Relaxed structures from a DFT study of SiI3OH adsorbed on Si-terminated tetragonal WSi2(112)

They can include metastable forms and reference structures, such as a clean host or a free molecule. Learned potentials proposed many of the starting structures, and made any amorphous part.

A slab (HI3OSi61W24), relaxed in rev-vdW-DF2 with the first 48 atoms held:
90
Lattice="12.8777 0 0 -3.2607 9.6582 0 0 0 27.5" pbc="T T F"
Si 3.079 3.092 6
Si 9.518 3.092 6
Si -0.154 6.311 6
Si 6.285 6.311 6
Si 3.051 9.531 6
Si 9.49 9.531 6
Si 5.51 2.3 6.67
Si 11.949 2.3 6.67
Si 2.276 5.519 6.67
Si 8.715 5.519 6.67
Si -0.957 8.739 6.67
Si 5.482 8.739 6.67
W 1.479 1.485 7.322
W 7.918 1.485 7.322
W 4.685 4.705 7.322
W 11.124 4.705 7.322
W 1.451 7.924 7.322
W 7.89 7.924 7.322
Si 3.887 0.671 7.973
Si 10.326 0.671 7.973
Si 0.654 3.89 7.973
Si 7.093 3.89 7.973
Si 3.86 7.109 7.973
Si 10.299 7.109 7.973
Si 3.085 3.098 8.643
Si 9.524 3.098 8.643
Si -0.148 6.317 8.643
Si 6.29 6.317 8.643
Si 3.057 9.537 8.643
Si 9.496 9.537 8.643
W 5.493 2.283 9.294
W 11.932 2.283 9.294
W 2.26 5.503 9.294
W 8.699 5.503 9.294
W -0.973 8.722 9.294
W 5.465 8.722 9.294
Si 1.462 1.468 9.946
Si 7.901 1.468 9.946
Si 4.668 4.688 9.946
Si 11.107 4.688 9.946
Si 1.435 7.907 9.946
Si 7.874 7.907 9.946
Si 3.893 0.676 10.616
Si 10.332 0.676 10.616
Si 0.66 3.896 10.616
Si 7.099 3.896 10.616
Si 3.866 7.115 10.616
Si 10.304 7.115 10.616
W 3.075 3.089 11.276
W 9.516 3.086 11.27
W -0.155 6.308 11.273
W 6.282 6.31 11.271
W 3.05 9.527 11.284
W 9.487 9.528 11.271
Si 5.496 2.309 11.847
Si 11.942 2.298 11.881
Si 2.273 5.514 11.889
Si 8.713 5.521 11.876
Si -0.972 8.742 11.867
Si 5.48 8.731 11.884
Si 7.921 1.454 12.738
Si 1.444 7.888 12.744
Si 1.46 1.451 12.759
Si 4.671 4.673 12.772
Si 11.107 4.668 12.761
Si 7.876 7.891 12.761
W 3.913 0.707 13.183
W 10.353 0.703 13.181
W 0.685 3.921 13.181
W 7.128 3.922 13.171
W 3.892 7.139 13.181
W 10.328 7.139 13.181
Si 3.084 3.045 13.895
Si 9.527 3.046 13.889
Si -0.14 6.244 13.887
Si 6.295 6.263 13.888
Si 3.053 9.461 13.904
Si 9.496 9.482 13.89
Si 5.783 2.159 14.321
Si -0.697 8.588 14.332
Si -0.715 2.202 14.389
Si 2.505 5.41 14.412
Si 8.917 5.426 14.378
Si 5.688 8.645 14.391
H 2.79 0.775 16.094
O 2.763 0.932 17.073
I 5.851 2.308 17.312
I 1.81 8.046 17.265
Si 4.119 0.57 17.895
I 3.592 0.749 20.264

A slab (HI3OSi61W24), relaxed in rev-vdW-DF2 with the first 48 atoms held:
90
Lattice="12.8777 0 0 -3.2607 9.6582 0 0 0 27.5" pbc="T T F"
Si 3.079 3.092 6
Si 9.518 3.092 6
Si -0.154 6.311 6
Si 6.285 6.311 6
Si 3.051 9.531 6
Si 9.49 9.531 6
Si 5.51 2.3 6.67
Si 11.949 2.3 6.67
Si 2.276 5.519 6.67
Si 8.715 5.519 6.67
Si -0.957 8.739 6.67
Si 5.482 8.739 6.67
W 1.479 1.485 7.322
W 7.918 1.485 7.322
W 4.685 4.705 7.322
W 11.124 4.705 7.322
W 1.451 7.924 7.322
W 7.89 7.924 7.322
Si 3.887 0.671 7.973
Si 10.326 0.671 7.973
Si 0.654 3.89 7.973
Si 7.093 3.89 7.973
Si 3.86 7.109 7.973
Si 10.299 7.109 7.973
Si 3.085 3.098 8.643
Si 9.524 3.098 8.643
Si -0.148 6.317 8.643
Si 6.29 6.317 8.643
Si 3.057 9.537 8.643
Si 9.496 9.537 8.643
W 5.493 2.283 9.294
W 11.932 2.283 9.294
W 2.26 5.503 9.294
W 8.699 5.503 9.294
W -0.973 8.722 9.294
W 5.465 8.722 9.294
Si 1.462 1.468 9.946
Si 7.901 1.468 9.946
Si 4.668 4.688 9.946
Si 11.107 4.688 9.946
Si 1.435 7.907 9.946
Si 7.874 7.907 9.946
Si 3.893 0.676 10.616
Si 10.332 0.676 10.616
Si 0.66 3.896 10.616
Si 7.099 3.896 10.616
Si 3.866 7.115 10.616
Si 10.304 7.115 10.616
W 3.075 3.087 11.272
W 9.515 3.09 11.273
W -0.157 6.306 11.272
W 6.281 6.307 11.272
W 3.049 9.527 11.271
W 9.49 9.527 11.282
Si 5.506 2.296 11.882
Si 11.937 2.308 11.859
Si 2.268 5.522 11.88
Si 8.709 5.518 11.882
Si -0.96 8.733 11.882
Si 5.473 8.738 11.879
Si 1.481 1.453 12.734
Si 4.678 4.669 12.747
Si 7.902 1.451 12.762
Si 11.107 4.672 12.761
Si 1.443 7.889 12.766
Si 7.874 7.889 12.753
W 3.919 0.705 13.178
W 10.353 0.702 13.17
W 0.687 3.926 13.187
W 7.122 3.923 13.18
W 3.894 7.144 13.181
W 10.328 7.142 13.182
Si 3.084 3.028 13.894
Si 9.526 3.036 13.891
Si -0.15 6.266 13.883
Si 6.296 6.263 13.89
Si 3.062 9.487 13.888
Si 9.49 9.465 13.901
Si -0.665 2.154 14.34
Si 5.722 2.207 14.392
Si 2.565 5.38 14.371
Si 8.944 5.409 14.387
Si -0.724 8.629 14.386
Si 5.717 8.638 14.38
H 0.286 4.571 16.062
O 0.288 4.665 17.047
I 2.433 2.015 17.329
I 11.349 1.813 17.378
Si 0.414 3.293 17.915
I 0.362 3.936 20.26

A slab (HI3OSi61W24), relaxed in rev-vdW-DF2 with the first 48 atoms held:
90
Lattice="12.8777 0 0 -3.2607 9.6582 0 0 0 27.5" pbc="T T F"
Si 3.079 3.092 6
Si 9.518 3.092 6
Si -0.154 6.311 6
Si 6.285 6.311 6
Si 3.051 9.531 6
Si 9.49 9.531 6
Si 5.51 2.3 6.67
Si 11.949 2.3 6.67
Si 2.276 5.519 6.67
Si 8.715 5.519 6.67
Si -0.957 8.739 6.67
Si 5.482 8.739 6.67
W 1.479 1.485 7.322
W 7.918 1.485 7.322
W 4.685 4.705 7.322
W 11.124 4.705 7.322
W 1.451 7.924 7.322
W 7.89 7.924 7.322
Si 3.887 0.671 7.973
Si 10.326 0.671 7.973
Si 0.654 3.89 7.973
Si 7.093 3.89 7.973
Si 3.86 7.109 7.973
Si 10.299 7.109 7.973
Si 3.085 3.098 8.643
Si 9.524 3.098 8.643
Si -0.148 6.317 8.643
Si 6.29 6.317 8.643
Si 3.057 9.537 8.643
Si 9.496 9.537 8.643
W 5.493 2.283 9.294
W 11.932 2.283 9.294
W 2.26 5.503 9.294
W 8.699 5.503 9.294
W -0.973 8.722 9.294
W 5.465 8.722 9.294
Si 1.462 1.468 9.946
Si 7.901 1.468 9.946
Si 4.668 4.688 9.946
Si 11.107 4.688 9.946
Si 1.435 7.907 9.946
Si 7.874 7.907 9.946
Si 3.893 0.676 10.616
Si 10.332 0.676 10.616
Si 0.66 3.896 10.616
Si 7.099 3.896 10.616
Si 3.866 7.115 10.616
Si 10.304 7.115 10.616
W 3.075 3.087 11.272
W 9.515 3.09 11.273
W -0.157 6.306 11.272
W 6.282 6.307 11.272
W 3.049 9.527 11.271
W 9.491 9.527 11.282
Si 5.506 2.296 11.882
Si 11.937 2.308 11.859
Si 2.268 5.522 11.88
Si 8.709 5.518 11.882
Si -0.96 8.733 11.882
Si 5.473 8.738 11.879
Si 1.481 1.453 12.734
Si 4.678 4.669 12.747
Si 7.902 1.451 12.762
Si 11.107 4.672 12.76
Si 1.444 7.889 12.766
Si 7.875 7.888 12.754
W 3.919 0.705 13.178
W 10.353 0.702 13.17
W 0.687 3.926 13.187
W 7.123 3.923 13.181
W 3.894 7.144 13.181
W 10.329 7.142 13.181
Si 3.084 3.027 13.895
Si 9.527 3.036 13.891
Si -0.15 6.266 13.883
Si 6.296 6.263 13.89
Si 3.062 9.487 13.888
Si 9.49 9.464 13.9
Si -0.663 2.152 14.34
Si 5.721 2.207 14.392
Si 2.567 5.378 14.372
Si 8.945 5.409 14.387
Si -0.723 8.629 14.386
Si 5.718 8.638 14.38
H 0.286 4.572 16.056
O 0.289 4.668 17.041
I 2.437 2.023 17.335
I 11.352 1.815 17.38
Si 0.414 3.299 17.913
I 0.357 3.951 20.255

A slab (HI3OSi61W24), relaxed in rev-vdW-DF2 with the first 48 atoms held:
90
Lattice="12.8777 0 0 -3.2607 9.6582 0 0 0 27.5" pbc="T T F"
Si 3.079 3.092 6
Si 9.518 3.092 6
Si -0.154 6.311 6
Si 6.285 6.311 6
Si 3.051 9.531 6
Si 9.49 9.531 6
Si 5.51 2.3 6.67
Si 11.949 2.3 6.67
Si 2.276 5.519 6.67
Si 8.715 5.519 6.67
Si -0.957 8.739 6.67
Si 5.482 8.739 6.67
W 1.479 1.485 7.322
W 7.918 1.485 7.322
W 4.685 4.705 7.322
W 11.124 4.705 7.322
W 1.451 7.924 7.322
W 7.89 7.924 7.322
Si 3.887 0.671 7.973
Si 10.326 0.671 7.973
Si 0.654 3.89 7.973
Si 7.093 3.89 7.973
Si 3.86 7.109 7.973
Si 10.299 7.109 7.973
Si 3.085 3.098 8.643
Si 9.524 3.098 8.643
Si -0.148 6.317 8.643
Si 6.29 6.317 8.643
Si 3.057 9.537 8.643
Si 9.496 9.537 8.643
W 5.493 2.283 9.294
W 11.932 2.283 9.294
W 2.26 5.503 9.294
W 8.699 5.503 9.294
W -0.973 8.722 9.294
W 5.465 8.722 9.294
Si 1.462 1.468 9.946
Si 7.901 1.468 9.946
Si 4.668 4.688 9.946
Si 11.107 4.688 9.946
Si 1.435 7.907 9.946
Si 7.874 7.907 9.946
Si 3.893 0.676 10.616
Si 10.332 0.676 10.616
Si 0.66 3.896 10.616
Si 7.099 3.896 10.616
Si 3.866 7.115 10.616
Si 10.304 7.115 10.616
W 3.076 3.087 11.273
W 9.515 3.088 11.271
W -0.155 6.308 11.277
W 6.281 6.309 11.271
W 3.047 9.526 11.274
W 9.488 9.528 11.276
Si 5.503 2.3 11.877
Si 11.942 2.299 11.878
Si 2.272 5.515 11.883
Si 8.706 5.519 11.879
Si -0.966 8.745 11.858
Si 5.477 8.737 11.881
Si 1.45 7.89 12.741
Si 1.467 1.456 12.764
Si 7.907 1.453 12.761
Si 4.672 4.671 12.759
Si 11.107 4.671 12.753
Si 7.875 7.892 12.762
W 3.922 0.702 13.187
W 10.356 0.705 13.18
W 0.685 3.923 13.179
W 7.125 3.927 13.179
W 3.889 7.141 13.18
W 10.325 7.14 13.168
Si 3.085 3.04 13.895
Si 9.527 3.047 13.89
Si -0.152 6.251 13.892
Si 6.293 6.268 13.889
Si 3.067 9.483 13.889
Si 9.502 9.479 13.896
Si -0.719 8.604 14.338
Si -0.712 2.199 14.377
Si 5.739 2.209 14.371
Si 2.506 5.41 14.39
Si 8.943 5.423 14.383
Si 5.693 8.648 14.387
H 4.46 0.307 16.079
O 4.587 0.346 17.06
I 1.82 2.325 17.357
I -1.391 8.011 17.444
Si 3.222 0.391 17.949
I 3.897 0.409 20.285

A slab (HI3OSi61W24), relaxed in rev-vdW-DF2 with the first 48 atoms held:
90
Lattice="12.8777 0 0 -3.2607 9.6582 0 0 0 27.5" pbc="T T F"
Si 3.079 3.092 6
Si 9.518 3.092 6
Si -0.154 6.311 6
Si 6.285 6.311 6
Si 3.051 9.531 6
Si 9.49 9.531 6
Si 5.51 2.3 6.67
Si 11.949 2.3 6.67
Si 2.276 5.519 6.67
Si 8.715 5.519 6.67
Si -0.957 8.739 6.67
Si 5.482 8.739 6.67
W 1.479 1.485 7.322
W 7.918 1.485 7.322
W 4.685 4.705 7.322
W 11.124 4.705 7.322
W 1.451 7.924 7.322
W 7.89 7.924 7.322
Si 3.887 0.671 7.973
Si 10.326 0.671 7.973
Si 0.654 3.89 7.973
Si 7.093 3.89 7.973
Si 3.86 7.109 7.973
Si 10.299 7.109 7.973
Si 3.085 3.098 8.643
Si 9.524 3.098 8.643
Si -0.148 6.317 8.643
Si 6.29 6.317 8.643
Si 3.057 9.537 8.643
Si 9.496 9.537 8.643
W 5.493 2.283 9.294
W 11.932 2.283 9.294
W 2.26 5.503 9.294
W 8.699 5.503 9.294
W -0.973 8.722 9.294
W 5.465 8.722 9.294
Si 1.462 1.468 9.946
Si 7.901 1.468 9.946
Si 4.668 4.688 9.946
Si 11.107 4.688 9.946
Si 1.435 7.907 9.946
Si 7.874 7.907 9.946
Si 3.893 0.676 10.616
Si 10.332 0.676 10.616
Si 0.66 3.896 10.616
Si 7.099 3.896 10.616
Si 3.866 7.115 10.616
Si 10.304 7.115 10.616
W 3.076 3.091 11.271
W 9.517 3.089 11.273
W -0.156 6.308 11.284
W 6.281 6.308 11.271
W 3.05 9.524 11.27
W 9.487 9.527 11.276
Si -0.97 8.748 11.847
Si 5.508 2.302 11.876
Si 11.945 2.295 11.889
Si 2.274 5.512 11.884
Si 8.7 5.523 11.866
Si 5.476 8.737 11.881
Si 11.117 4.668 12.743
Si 1.454 7.893 12.738
Si 7.902 1.448 12.761
Si 1.466 1.454 12.771
Si 4.671 4.672 12.761
Si 7.872 7.89 12.758
W 3.923 0.703 13.172
W 10.357 0.701 13.181
W 0.687 3.92 13.181
W 7.122 3.92 13.181
W 3.887 7.142 13.181
W 10.324 7.146 13.183
Si 3.09 3.043 13.889
Si 9.532 3.023 13.887
Si -0.152 6.241 13.905
Si 6.29 6.261 13.891
Si 3.062 9.484 13.89
Si 9.495 9.484 13.894
Si 8.981 5.365 14.33
Si -0.683 8.598 14.321
Si -0.698 2.189 14.412
Si 5.715 2.204 14.377
Si 2.483 5.425 14.391
Si 5.7 8.638 14.389
H 9.189 7.237 16.084
O 9.154 7.376 17.065
I -1.412 4.835 17.263
I -0.634 8.754 17.316
Si -2.368 7.016 17.89
I 9.973 7.189 20.258
